Relaxed point defects in Zn2Si2AsP3 (C2)

Each is one defect in a periodic cell, named by the atoms that it adds and removes. Nearby atoms may have rearranged, and its site needn't be the most stable one. Unless it was free, the lattice is the bulk crystal's, which may come from another functional.

One P vacancy (As6P17Si12Zn12, charge +3), relaxed in r2SCAN:
47
Lattice="3.4508 -8.1354 4.8595 3.4508 8.1354 4.8595 -4.9675 0 9.6847" pbc="T T T"
Si 1 2.554 1.738
P 1.142 -4.069 3.574
P 1.191 1.367 3.587
Zn -0.64 -0.049 4.161
As 3.431 -6.674 4.883
Zn 1.49 -2.451 5.186
Zn 1.636 2.697 5.49
P -0.221 -1.297 6.158
Si 4.025 0.093 6.723
Si 4.024 5.468 6.729
P 2.21 1.294 7.275
P 2.208 6.674 7.276
Si 0.396 0.092 7.833
Si 0.393 5.469 7.828
P -1.395 -3.959 8.403
P 4.64 -1.291 8.399
P -1.363 1.401 8.379
Zn -3.097 -0.048 9.078
Zn 2.782 2.693 9.065
Zn 2.926 -2.446 9.368
As 0.998 -6.67 9.669
As 0.891 -1.264 9.672
As 0.948 4.155 9.68
Zn -0.859 2.662 10.296
Zn -0.916 -2.733 10.362
Zn 5.06 -0.043 10.395
P 3.275 -4.066 10.979
P -2.67 -1.322 11.011
P 3.222 1.362 10.97
Si 1.473 0.026 11.541
Si 1.48 5.497 11.509
Si 1.502 -5.344 11.553
P -0.275 -4.114 12.119
P -0.28 1.303 12.117
P -0.274 6.751 12.118
Si -2.048 -5.346 12.689
Si -2.029 0.027 12.702
Si -2.029 5.502 12.73
Si 3.415 2.552 12.819
P 2.118 -1.321 13.23
Zn 0.361 -2.73 13.875
Zn 0.302 2.66 13.939
As -1.445 -1.264 14.569
As -1.496 4.161 14.557
Zn 2.55 -0.044 15.161
P 0.833 -3.952 15.839
P 0.814 1.404 15.858

One P vacancy (As6P17Si12Zn12, charge -3), loosely relaxed in r2SCAN:
47
Lattice="3.4508 -8.1354 4.8595 3.4508 8.1354 4.8595 -4.9675 0 9.6847" pbc="T T T"
P 1.199 1.338 3.558
P 1.202 -3.995 3.704
Zn -0.644 0.017 4.226
As 3.389 -1.357 4.919
As 3.45 4.188 4.892
As 3.448 -6.551 5.013
Zn 1.582 2.663 5.474
Zn 1.577 -2.953 6.167
P -0.228 -1.297 6.153
Si 4.036 0.043 6.689
Si 4.031 5.48 6.792
Si 3.781 -5.156 7.042
P 2.21 1.269 7.276
P 2.207 6.722 7.278
Si 0.639 -5.139 7.505
Si 0.386 5.479 7.765
Si 0.382 0.046 7.869
Zn 2.824 -2.948 8.405
P 4.636 -1.3 8.405
P -1.342 1.424 8.38
Zn -3.171 0.052 9.106
Zn 2.838 2.662 9.082
As 0.984 -6.538 9.531
As 1.025 -1.355 9.64
As 0.97 4.187 9.661
Zn -0.884 -2.771 10.258
Zn 5.063 0.018 10.328
Zn -0.884 2.709 10.338
P 3.218 -3.994 10.85
P -2.654 -1.338 10.992
P 3.221 1.341 11
P -2.671 4.061 11.068
Si 1.531 -5.359 11.483
Si 1.501 0.008 11.505
Si 1.495 5.514 11.566
P -0.275 -4.145 12.119
P -0.276 1.253 12.122
P -0.28 6.779 12.112
Si -2.05 0.002 12.736
Si -2.051 5.513 12.674
Si -2.077 -5.362 12.758
P 2.102 -1.335 13.245
P 2.116 4.066 13.172
Zn 0.334 2.709 13.904
Zn 0.333 -2.772 13.982
Zn 2.624 0.065 15.121
P 0.79 1.422 15.859

One P vacancy (As6P17Si12Zn12, charge +1), loosely relaxed in r2SCAN:
47
Lattice="3.4508 -8.1354 4.8595 3.4508 8.1354 4.8595 -4.9675 0 9.6847" pbc="T T T"
P 1.111 1.393 3.554
Zn -0.642 -0.033 4.22
As 3.444 -6.663 4.888
Zn 1.53 -2.567 5.284
Zn 1.619 2.671 5.463
P -0.176 4.064 6.14
P -0.192 -1.33 6.175
Si 4.007 0.071 6.706
Si 4.008 5.469 6.716
Si 3.872 -5.329 6.768
P 2.206 1.296 7.276
P 2.209 6.698 7.276
Si 0.557 -5.319 7.78
Si 0.409 0.071 7.849
Si 0.409 5.472 7.841
P -1.268 -4.044 8.367
P 4.609 -1.325 8.381
P -1.355 1.386 8.389
P 4.589 4.06 8.416
Zn -3.125 -0.029 9.075
Zn 2.796 2.666 9.091
Zn 2.884 -2.552 9.283
As 0.981 -6.664 9.661
As 0.924 -1.241 9.717
As 0.947 4.147 9.704
Zn -0.905 -2.761 10.314
Zn 5.061 -0.028 10.335
Zn -0.917 2.683 10.321
P -2.673 -1.33 10.989
P 3.305 1.394 11.002
Si 1.51 -5.379 11.544
Si 1.538 0.078 11.576
Si 1.515 5.465 11.565
P -0.276 -4.131 12.12
P -0.278 1.306 12.119
P -0.277 6.728 12.119
Si -2.061 -5.379 12.692
Si -2.09 0.074 12.664
Si -2.067 5.467 12.678
P 2.12 -1.327 13.251
Zn 0.356 -2.762 13.927
Zn 0.369 2.687 13.912
As -1.482 -1.249 14.524
As -1.495 4.146 14.533
Zn 2.577 -0.024 15.164
P 0.8 1.386 15.846
P 0.718 -4.046 15.874

One P vacancy (As6P17Si12Zn12, charge -1), loosely relaxed in r2SCAN:
47
Lattice="3.4508 -8.1354 4.8595 3.4508 8.1354 4.8595 -4.9675 0 9.6847" pbc="T T T"
P 1.157 -4.048 3.614
P 1.191 1.394 3.575
Zn -0.643 0.032 4.205
As 3.332 -1.408 4.965
As 3.44 -6.477 5.074
Zn 1.623 2.67 5.504
Zn 1.36 -3.176 5.904
P -0.198 -1.339 6.144
Si 4.013 0.022 6.705
Si 4.015 5.478 6.757
Si 4.037 -5.035 7.005
P 2.207 1.262 7.275
P 2.21 6.726 7.279
Si 0.374 -5.047 7.541
Si 0.406 0.02 7.849
Si 0.405 5.48 7.803
P 4.622 -1.326 8.416
P -1.333 1.398 8.361
Zn 3.037 -3.13 8.675
Zn 2.793 2.666 9.049
Zn -3.171 0.101 9.149
As 0.996 -6.482 9.478
As 1.071 -1.413 9.589
As 0.967 4.191 9.696
Zn -0.884 -2.737 10.291
Zn -0.838 2.651 10.331
Zn 5.074 0.04 10.355
P 3.262 -4.043 10.943
P -2.676 -1.324 10.994
P 3.224 1.384 10.974
P -2.534 4.133 11.016
Si 1.521 -5.359 11.495
Si 1.541 -0.028 11.491
Si 1.453 5.56 11.568
P -0.276 -4.133 12.119
P -0.275 1.18 12.118
P -0.276 6.882 12.115
Si -2.068 -5.363 12.745
Si -2.093 -0.021 12.747
Si -2.004 5.562 12.673
P 2.122 -1.326 13.243
P 1.983 4.128 13.222
Zn 0.321 -2.727 13.949
Zn 0.287 2.649 13.909
As -1.515 4.193 14.544
Zn 2.623 0.108 15.08
P 0.782 1.398 15.876

One P vacancy (As6P17Si12Zn12, charge +2, atomic moments summing to 0.4 μB), relaxed in r2SCAN:
47
Lattice="3.4508 -8.1354 4.8595 3.4508 8.1354 4.8595 -4.9675 0 9.6847" pbc="T T T"
P 1.161 1.373 3.576
Zn -0.642 -0.035 4.195
As 3.438 -6.673 4.878
Zn 1.515 -2.511 5.241
Zn 1.627 2.681 5.476
P -0.206 -1.318 6.167
Si 4.19 -5.445 6.681
Si 4.014 0.079 6.716
Si 4.014 5.471 6.727
P 2.205 1.293 7.275
P 2.209 6.694 7.277
Si 0.401 0.078 7.841
Si 0.402 5.475 7.829
Si 0.258 -5.426 7.862
P -1.373 -4.009 8.395
P 4.62 -1.313 8.391
P -1.358 1.394 8.388
P 4.589 4.062 8.428
Zn -3.109 -0.041 9.075
Zn 2.785 2.675 9.077
Zn 2.898 -2.504 9.321
As 0.984 -6.671 9.671
As 0.9 -1.255 9.697
As 0.956 4.162 9.687
Zn -0.918 -2.752 10.338
Zn -0.862 2.669 10.303
Zn 5.055 -0.03 10.365
P 3.275 -4.07 10.987
P -2.674 -1.325 11
P 3.254 1.375 10.981
Si 1.507 -5.364 11.549
Si 1.495 5.481 11.544
Si 1.503 0.05 11.559
P -0.275 -4.124 12.12
P -0.278 1.305 12.119
P -0.277 6.742 12.118
Si -2.058 -5.362 12.688
Si -2.054 0.046 12.681
Si -2.046 5.486 12.704
P 2.123 -1.319 13.24
Zn 0.367 -2.746 13.897
Zn 0.313 2.668 13.933
As -1.456 -1.259 14.545
As -1.504 4.16 14.551
Zn 2.561 -0.034 15.163
P 0.82 -3.999 15.845
P 0.804 1.394 15.851

One P vacancy (As6P17Si12Zn12, charge -2, atomic moments summing to 0.5 μB), relaxed in r2SCAN:
47
Lattice="3.4508 -8.1354 4.8595 3.4508 8.1354 4.8595 -4.9675 0 9.6847" pbc="T T T"
P 1.207 1.357 3.56
P 1.195 -4.005 3.688
Zn -0.638 0.02 4.214
As 3.371 -1.392 4.948
As 3.433 4.192 4.89
As 3.437 -6.515 5.045
Zn 1.578 2.667 5.486
Zn 1.504 -3.089 6.109
P -0.202 -1.332 6.15
Si 4.02 0.033 6.699
Si 4.028 5.479 6.787
Si 3.991 -5.098 6.996
P 2.208 1.276 7.276
P 2.209 6.723 7.278
Si 0.427 -5.093 7.55
Si 0.389 5.481 7.769
Si 0.396 0.033 7.855
P 4.617 -1.326 8.406
P -1.33 1.416 8.364
Zn 2.902 -3.07 8.46
Zn -3.161 0.09 9.141
Zn 2.839 2.667 9.067
As 0.991 -6.511 9.503
As 1.038 -1.388 9.61
As 0.986 4.193 9.662
Zn -0.895 -2.758 10.272
Zn 5.056 0.023 10.344
Zn -0.824 2.677 10.321
P 3.223 -4.002 10.864
P -2.662 -1.332 10.998
P 3.208 1.359 10.994
P -2.554 4.1 11.038
Si 1.527 -5.35 11.484
Si 1.507 -0.017 11.494
Si 1.465 5.544 11.557
P -0.275 -4.137 12.118
P -0.277 1.22 12.12
P -0.276 6.85 12.12
Si -2.058 -0.02 12.747
Si -2.018 5.546 12.684
Si -2.074 -5.352 12.756
P 2.111 -1.327 13.242
P 2.004 4.099 13.2
Zn 0.274 2.676 13.919
Zn 0.343 -2.754 13.965
Zn 2.616 0.095 15.099
P 0.779 1.415 15.875

One As vacancy (As5P18Si12Zn12, charge -3), loosely relaxed in r2SCAN:
47
Lattice="3.4508 -8.1354 4.8595 3.4508 8.1354 4.8595 -4.9675 0 9.6847" pbc="T T T"
P 1.224 -4.024 3.458
P 1.177 1.437 3.611
Zn -0.619 -0.004 4.192
As 3.472 4.223 4.914
Zn 1.552 -2.812 5.425
Zn 1.646 2.7 5.534
P -0.188 -1.321 6.153
Si 3.944 -5.583 6.563
Si 4.043 0.013 6.648
Si 3.964 5.59 6.799
P 2.159 6.927 7.11
P 2.253 -4.141 7.281
P 2.251 1.246 7.312
Si 0.44 5.592 7.779
Si 0.427 -5.299 7.877
Si 0.414 0.044 7.871
P -1.329 -3.995 8.446
P 4.655 -1.254 8.424
P -1.316 1.392 8.413
Zn -3.414 0.299 8.889
Zn 2.874 2.806 9.018
Zn 2.839 -2.704 9.072
As 0.976 4.226 9.643
As 0.972 -6.664 9.719
As 0.92 -1.296 9.759
Zn 5.279 0.586 9.978
Zn -0.885 2.742 10.33
Zn -1.02 -2.77 10.518
P -2.777 -1.169 10.909
P 3.276 -4.016 11.014
P 3.272 1.494 11.013
Si 1.507 -5.339 11.609
Si 1.539 0.103 11.551
Si 1.527 5.488 11.571
P -0.261 1.331 12.15
P -0.269 6.693 12.106
P -0.42 -4.382 12.296
Si -2.103 0.09 12.677
Si -2.073 5.466 12.686
Si -1.773 -6.225 13.094
P 2.073 -1.351 13.207
Zn 0.303 -2.833 13.93
Zn 0.349 2.705 14.018
As -1.544 -1.305 14.497
Zn 2.558 -0.077 15.128
P 0.731 -4.083 15.9
P 0.829 1.309 15.869

One As vacancy (As5P18Si12Zn12, charge +1), loosely relaxed in r2SCAN:
47
Lattice="3.4508 -8.1354 4.8595 3.4508 8.1354 4.8595 -4.9675 0 9.6847" pbc="T T T"
P 1.125 1.441 3.412
P 1.173 -4.024 3.621
Zn -0.607 0.033 4.219
Zn 1.557 2.703 5.44
Zn 1.578 -2.661 5.499
P -0.207 -1.276 6.154
Si 3.945 -5.374 6.487
Si 4.003 0.104 6.724
Si 4.034 5.438 6.726
P 2.21 -4.125 7.226
P 2.176 1.321 7.261
P 2.25 6.689 7.327
Si 0.427 -5.343 7.841
Si 0.385 0.074 7.865
Si 0.4 5.489 7.858
P -1.315 -4.014 8.393
P 4.616 -1.313 8.392
P -1.38 1.416 8.425
Zn -2.966 -0.204 8.999
Zn 2.817 -2.738 9.051
Zn 2.818 2.712 9.054
As 0.969 -6.665 9.702
As 0.964 -1.268 9.698
As 0.969 4.162 9.7
Zn -0.891 -2.734 10.35
Zn -0.881 2.712 10.349
Zn 4.894 -0.217 10.407
P 3.25 -4.013 11.008
P -2.685 -1.306 11.008
P 3.315 1.413 10.979
Si 1.551 0.07 11.535
Si 1.53 5.489 11.547
Si 1.511 -5.339 11.564
P -0.242 1.314 12.139
P -0.314 6.697 12.079
P -0.278 -4.123 12.174
Si -2.07 0.104 12.683
Si -2.094 5.436 12.677
Si -2.006 -5.375 12.915
P 2.139 -1.273 13.251
Zn 0.357 -2.661 13.903
Zn 0.377 2.702 13.958
As -1.515 -1.213 14.544
As -1.514 4.136 14.545
Zn 2.54 0.038 15.186
P 0.768 -4.019 15.781
P 0.805 1.442 15.99

One As vacancy (As5P18Si12Zn12, charge -1), loosely relaxed in r2SCAN:
47
Lattice="3.4508 -8.1354 4.8595 3.4508 8.1354 4.8595 -4.9675 0 9.6847" pbc="T T T"
P 1.21 -4.084 3.533
P 1.213 1.432 3.636
Zn -0.584 0.03 4.239
As 3.45 -1.292 4.857
Zn 1.602 -2.793 5.481
Zn 1.623 2.726 5.541
P -0.163 -1.305 6.159
Si 4.032 -5.65 6.555
Si 3.997 0.086 6.669
Si 4.033 5.479 6.742
P 2.297 -4.209 7.236
P 2.194 1.301 7.329
P 2.245 6.766 7.28
Si 0.451 -5.311 7.847
Si 0.408 5.539 7.837
Si 0.379 0.072 7.872
P -1.33 -3.999 8.385
P 4.627 -1.262 8.39
P -1.382 1.452 8.41
Zn 2.837 -2.748 9.015
Zn -3.17 0.053 9.096
Zn 2.836 2.756 9.076
As 0.966 -6.661 9.703
As 0.966 -1.281 9.698
As 0.972 4.225 9.705
Zn 5.063 -0.007 10.317
Zn -0.893 2.759 10.332
Zn -0.914 -2.739 10.375
P 3.264 -3.994 11.012
P -2.704 -1.252 11
P 3.316 1.439 10.995
Si 1.551 0.065 11.533
Si 1.487 -5.304 11.555
Si 1.528 5.547 11.571
P -0.263 1.295 12.075
P -0.301 6.784 12.135
P -0.363 -4.199 12.157
Si -2.068 0.084 12.732
Si -2.085 5.49 12.661
Si -2.067 -5.661 12.845
P 2.1 -1.307 13.246
Zn 0.332 -2.789 13.92
Zn 0.31 2.725 13.861
As -1.516 4.205 14.542
Zn 2.514 0.027 15.168
P 0.718 1.433 15.767
P 0.741 -4.067 15.87

One As vacancy (As5P18Si12Zn12, charge -2, atomic moments summing to 0.4 μB), relaxed in r2SCAN:
47
Lattice="3.4508 -8.1354 4.8595 3.4508 8.1354 4.8595 -4.9675 0 9.6847" pbc="T T T"
P 1.246 -4.122 3.514
P 1.2 1.407 3.65
Zn -0.607 -0.013 4.22
As 3.463 4.202 4.877
Zn 1.597 -2.826 5.463
Zn 1.643 2.709 5.546
P -0.179 -1.335 6.158
Si 3.915 -5.665 6.619
Si 4.01 0.036 6.671
Si 4.033 5.515 6.759
P 2.234 6.839 7.175
P 2.275 -4.155 7.302
P 2.212 1.265 7.325
Si 0.444 5.568 7.794
Si 0.433 -5.304 7.862
Si 0.376 0.055 7.868
P -1.336 -3.998 8.414
P 4.68 -1.213 8.45
P -1.396 1.403 8.408
Zn -3.5 0.319 9.017
Zn 2.866 -2.684 9.073
Zn 2.847 2.75 9.07
As 0.968 -6.666 9.707
As 0.946 -1.281 9.728
As 0.975 4.226 9.668
Zn 5.445 0.434 10.151
Zn -0.895 2.739 10.314
Zn -0.964 -2.734 10.426
P -2.751 -1.192 10.915
P 3.276 -4.012 11.013
P 3.35 1.446 11.002
Si 1.568 0.086 11.542
Si 1.499 -5.328 11.578
Si 1.508 5.517 11.576
P -0.255 1.306 12.101
P -0.304 6.737 12.138
P -0.386 -4.275 12.204
Si -2.081 0.071 12.691
Si -2.1 5.465 12.664
Si -2.009 -5.87 12.908
P 2.098 -1.337 13.224
Zn 0.323 -2.822 13.93
Zn 0.322 2.715 13.914
As -1.529 -1.312 14.517
Zn 2.544 -0.038 15.154
P 0.752 1.358 15.782
P 0.699 -4.126 15.88

One As vacancy (As5P18Si12Zn12, charge -4, atomic moments summing to 0.4 μB), loosely relaxed in r2SCAN:
47
Lattice="3.4508 -8.1354 4.8595 3.4508 8.1354 4.8595 -4.9675 0 9.6847" pbc="T T T"
P 1.181 -4.033 3.455
P 1.148 1.44 3.498
Zn -0.662 0.035 4.159
As 3.385 -1.311 4.792
Zn 1.482 -2.768 5.351
Zn 1.663 2.703 5.447
P -0.224 -1.286 6.127
Si 3.974 -5.39 6.555
Si 4.084 0.062 6.567
Si 3.961 5.521 6.808
P 2.158 6.857 7.149
P 2.196 -4.096 7.226
P 2.253 1.262 7.232
Si 0.399 -5.323 7.812
Si 0.425 0.092 7.814
Si 0.413 5.577 7.769
P -1.3 1.427 8.333
P -1.354 -4.018 8.398
P 4.59 -1.276 8.352
Zn 2.827 -2.704 9.035
Zn 2.839 2.807 8.972
Zn -3.197 0.123 9.057
As 0.956 -6.623 9.696
As 0.925 -1.262 9.687
As 0.919 4.226 9.65
Zn 5.16 0.238 10.159
Zn -0.931 2.733 10.289
Zn -0.9 -2.854 10.488
P -2.702 -1.313 10.943
P 3.225 1.469 10.947
P 3.331 -4.009 10.957
Si 1.51 0.115 11.509
Si 1.51 -5.238 11.557
Si 1.492 5.51 11.554
P -0.315 1.318 12.094
P -0.278 6.764 12.112
P -0.345 -4.328 12.247
Si -2.112 0.054 12.644
Si -2.075 5.52 12.686
P 2.109 -1.265 13.203
Zn 0.333 -2.76 13.819
Zn 0.339 2.613 14.013
Si -1.491 -6.458 14.262
As -1.471 4.226 14.554
Zn 2.474 0.045 15.171
P 0.764 -3.975 15.854
P 0.789 1.414 15.954

One Zn vacancy (As6P18Si12Zn11, charge -2), relaxed in r2SCAN:
47
Lattice="3.4508 -8.1354 4.8595 3.4508 8.1354 4.8595 -4.9675 0 9.6847" pbc="T T T"
P 1.137 -4.021 3.54
P 1.041 1.332 3.518
As 3.431 -1.238 4.844
As 3.44 -6.662 4.864
As 3.423 4.161 4.864
Zn 1.551 2.638 5.421
Zn 1.523 -2.671 5.488
P -0.265 -1.239 6.078
Si 4.02 -5.357 6.741
Si 4.015 0.066 6.714
Si 3.946 5.52 6.724
P 2.196 -4.107 7.258
P 2.199 1.287 7.278
P 2.238 6.776 7.417
Si 0.383 0.026 7.812
Si 0.453 5.507 7.821
Si 0.431 -5.374 7.909
P -1.334 -4.037 8.407
P 4.611 -1.308 8.426
P -1.329 1.402 8.394
Zn 2.813 -2.734 9.078
Zn -3.125 -0.006 9.062
Zn 2.805 2.697 9.085
As 1.187 -6.761 9.644
As 0.97 -1.242 9.706
As 0.964 4.181 9.707
Zn -0.884 -2.721 10.332
Zn -0.877 2.708 10.324
Zn 5.077 -0.05 10.423
P 3.258 -4.036 11.015
P -2.682 -1.322 10.993
P 3.278 1.408 11.025
Si 1.51 -5.392 11.514
Si 1.537 0.076 11.568
Si 1.569 5.503 11.57
P -0.272 -4.135 12.124
P -0.279 1.297 12.126
P -0.266 6.714 12.122
Si -2.083 -5.349 12.687
Si -2.128 0.115 12.677
Si -2.069 5.491 12.688
P 2.131 -1.314 13.254
Zn 0.327 -2.702 13.912
Zn 0.323 2.703 13.93
Zn 2.688 0.036 15.157
P 0.779 -4.009 15.843
P 0.813 1.385 15.848

One Zn vacancy (As6P18Si12Zn11, charge -1, atomic moments summing to 0.5 μB), loosely relaxed in r2SCAN:
47
Lattice="3.4508 -8.1354 4.8595 3.4508 8.1354 4.8595 -4.9675 0 9.6847" pbc="T T T"
P 1.14 -4.027 3.535
P 1.037 1.43 3.549
As 3.428 -1.258 4.841
As 3.425 -6.672 4.861
Zn 1.511 -2.666 5.466
Zn 1.587 2.675 5.469
P -0.278 -1.219 6.071
Si 3.989 -5.325 6.709
Si 4.027 0.058 6.702
Si 3.942 5.509 6.722
P 2.184 -4.075 7.253
P 2.217 1.286 7.282
P 2.239 6.78 7.409
Si 0.396 0.024 7.817
Si 0.457 5.509 7.839
Si 0.444 -5.373 7.879
P -1.323 -4.047 8.422
P 4.616 -1.31 8.415
P -1.318 1.396 8.405
Zn 2.815 -2.721 9.083
Zn -3.125 -0.002 9.066
Zn 2.811 2.693 9.085
As 1.175 -6.753 9.66
As 0.97 -1.242 9.711
As 0.966 4.17 9.71
Zn -0.882 -2.712 10.331
Zn -0.877 2.703 10.325
Zn 5.056 -0.06 10.415
P 3.282 -4.016 11.016
P -2.694 -1.326 10.99
P 3.258 1.4 11.024
Si 1.555 -5.382 11.542
Si 1.508 0.076 11.577
Si 1.581 5.483 11.57
P -0.266 -4.144 12.101
P -0.324 1.295 12.135
P -0.247 6.705 12.133
Si -2.074 -5.356 12.681
Si -2.171 0.084 12.692
Si -2.071 5.488 12.68
P 2.124 -1.321 13.255
Zn 0.331 -2.725 13.9
Zn 0.329 2.694 13.916
As -1.521 4.163 14.533
Zn 2.666 -0.024 15.164
P 0.784 -4.014 15.838
P 0.828 1.387 15.834

One Si vacancy (As6P18Si11Zn12, charge -4), loosely relaxed in r2SCAN:
47
Lattice="3.4508 -8.1354 4.8595 3.4508 8.1354 4.8595 -4.9675 0 9.6847" pbc="T T T"
P 1.139 1.423 3.39
P 1.177 -4.038 3.529
Zn -0.537 0.036 4.199
As 3.402 4.208 4.82
As 3.515 -6.443 5.046
Zn 1.586 2.593 5.355
Zn 1.612 -2.81 5.579
P -0.183 -1.301 6.156
Si 4.013 0.031 6.708
Si 4.01 5.476 6.699
P 2.265 -4.286 7.236
P 2.217 1.294 7.272
P 2.218 6.739 7.261
Si 0.422 -5.241 7.841
Si 0.434 5.489 7.814
Si 0.399 0.083 7.853
P 4.617 -1.319 8.408
P -1.326 1.426 8.416
Zn 2.788 -2.81 8.948
Zn -3.235 0.101 9.12
Zn 2.844 2.701 9.084
As 0.969 -6.655 9.676
As 0.984 -1.258 9.694
As 0.984 4.187 9.705
Zn -0.894 -2.727 10.346
Zn 5.179 0.087 10.27
Zn -0.946 2.783 10.388
P 3.279 -4.044 10.982
P -2.673 -1.312 11.007
P 3.27 1.412 11.038
Si 1.528 -5.357 11.553
Si 1.523 0.082 11.556
Si 1.517 5.533 11.578
P -0.277 -4.148 12.136
P -0.317 1.243 12.118
P -0.245 6.794 12.153
Si -2.054 5.493 12.561
Si -2.05 -5.465 12.737
Si -2.162 0.05 12.78
P 2.131 -1.328 13.232
P 2.037 4.115 13.273
Zn 0.242 2.695 13.889
Zn 0.417 -2.811 14.022
As -1.482 -1.326 14.561
Zn 2.577 0.002 15.173
P 0.753 1.397 15.808
P 0.695 -4.074 15.939

One Si vacancy (As6P18Si11Zn12, charge -3, atomic moments summing to 0.5 μB), relaxed in r2SCAN:
47
Lattice="3.4508 -8.1354 4.8595 3.4508 8.1354 4.8595 -4.9675 0 9.6847" pbc="T T T"
P 1.14 1.412 3.429
P 1.158 -4.011 3.51
Zn -0.53 0.018 4.2
As 3.414 4.2 4.812
As 3.408 -6.436 5.095
Zn 1.593 2.595 5.375
Zn 1.603 -2.756 5.505
P -0.182 -1.299 6.162
Si 4.007 0.031 6.72
Si 3.998 5.492 6.678
P 2.229 -4.286 7.122
P 2.216 1.302 7.29
P 2.207 6.744 7.252
Si 0.406 -5.308 7.803
Si 0.431 5.486 7.814
Si 0.403 0.077 7.86
P 4.628 -1.347 8.398
P -1.324 1.448 8.425
Zn 2.85 -2.87 8.922
Zn 2.835 2.718 9.083
Zn -3.19 0.135 9.183
As 0.977 -6.668 9.663
As 0.998 -1.302 9.674
As 0.987 4.197 9.713
Zn -0.894 -2.727 10.347
Zn 5.105 0.051 10.274
Zn -0.933 2.793 10.401
P 3.271 -4.057 10.983
P -2.667 -1.293 11.027
P 3.237 1.385 11.009
Si 1.506 -5.355 11.548
Si 1.51 0.048 11.545
Si 1.526 5.535 11.587
P -0.314 1.24 12.109
P -0.294 -4.136 12.153
P -0.221 6.836 12.194
Si -2.015 5.497 12.562
Si -2.086 -5.431 12.747
Si -2.153 0.066 12.803
P 2.144 -1.32 13.236
P 2.07 4.105 13.27
Zn 0.267 2.683 13.889
Zn 0.436 -2.798 14.021
As -1.46 -1.327 14.562
Zn 2.583 0.003 15.183
P 0.757 1.394 15.834
P 0.727 -4.044 15.933

One interstitial P atom (As6P19Si12Zn12, charge +1), loosely relaxed in r2SCAN:
49
Lattice="3.4508 -8.1354 4.8595 3.4508 8.1354 4.8595 -4.9675 0 9.6847" pbc="T T T"
P 1.182 -3.991 3.596
P 1.184 1.301 3.658
Zn -0.631 -0.087 4.26
As 3.473 -6.689 4.909
As 3.482 4.163 4.958
As 3.235 -1.193 5.128
Zn 1.62 2.702 5.522
Zn 1.478 -2.835 5.598
P -0.229 -1.336 6.204
Si 4.08 5.498 6.756
Si 3.904 -5.476 6.853
Si 3.949 0.154 6.917
P 2.29 6.722 7.281
P 2.177 -4.164 7.384
P 2.151 1.385 7.386
Si 0.48 5.516 7.767
Si 0.373 -5.376 7.887
Si 0.379 0.09 7.865
P -1.371 1.402 8.402
P 4.558 -1.29 8.55
Zn 2.789 -2.711 9.124
Zn -3.108 -0.022 9.1
Zn 2.761 2.862 9.093
As 0.947 -6.782 9.68
As 0.954 -1.222 9.688
As 0.862 4.246 9.704
Zn -0.891 -2.711 10.241
Zn -0.966 2.738 10.317
Zn 5.05 0.031 10.42
P 3.312 1.536 10.933
P 3.267 -4.047 10.994
P -2.609 -1.323 11.017
P -2.781 4.026 11.273
Si 1.581 0.217 11.413
Si 1.558 -5.444 11.488
Si 1.469 5.492 11.596
P -0.308 -4.282 11.902
P -0.262 1.334 12.127
P -0.303 6.711 12.194
Si -2.09 -5.375 12.747
Si -2.002 0.03 12.708
Si -2.107 5.524 12.854
P 2.334 -1.1 13.031
Zn 0.694 -2.69 13.063
P 2.073 4.082 13.252
Zn 0.322 2.679 13.976
P 0.326 -2.179 15.19
Zn 2.488 -0.094 15.227
P 0.749 1.381 15.92

One interstitial P atom (As6P19Si12Zn12, charge +3), loosely relaxed in r2SCAN:
49
Lattice="3.4508 -8.1354 4.8595 3.4508 8.1354 4.8595 -4.9675 0 9.6847" pbc="T T T"
P 1.152 1.418 3.531
Zn -0.568 -0.05 4.159
As 3.416 -6.695 4.869
Zn 1.841 -2.946 5.012
Zn 1.618 2.686 5.464
P -0.174 4.023 6.245
P -0.167 -1.359 6.293
Si 4 5.442 6.646
Si 4.084 -5.345 6.659
Si 3.993 0.031 6.748
P 1.86 -1.978 7.193
P 2.142 -4.18 7.274
P 2.189 1.298 7.278
P 2.23 6.654 7.302
Si 0.331 -5.447 7.902
Si 0.34 0.191 7.932
Si 0.427 5.451 7.9
P 4.549 3.921 8.227
P 4.65 -1.331 8.442
P -1.411 1.426 8.453
Zn -3.16 -0.038 9.084
Zn 2.789 2.62 9.119
Zn 2.962 -2.757 9.321
As 1.023 -6.763 9.733
As 0.877 -1.253 9.729
As 0.993 4.118 9.734
Zn -0.935 -2.784 10.339
Zn 5.072 -0.054 10.404
Zn -0.876 2.696 10.361
P -2.68 -1.351 10.972
P 3.29 1.345 11.023
Si 1.49 -5.394 11.572
Si 1.567 0.03 11.607
Si 1.497 5.387 11.618
P -0.302 -4.169 12.1
P -0.264 1.243 12.103
P -0.243 6.71 12.137
Si -2.052 -5.467 12.629
Si -2.102 0.069 12.615
Si -2.035 5.468 12.693
P 2.124 -1.368 13.272
P 2.094 4.039 13.31
Zn 0.366 -2.806 13.871
Zn 0.324 2.607 13.933
As -1.438 -1.229 14.467
As -1.507 4.109 14.502
Zn 2.591 -0.083 15.184
P 0.814 -4.004 15.837
P 0.79 1.291 15.822
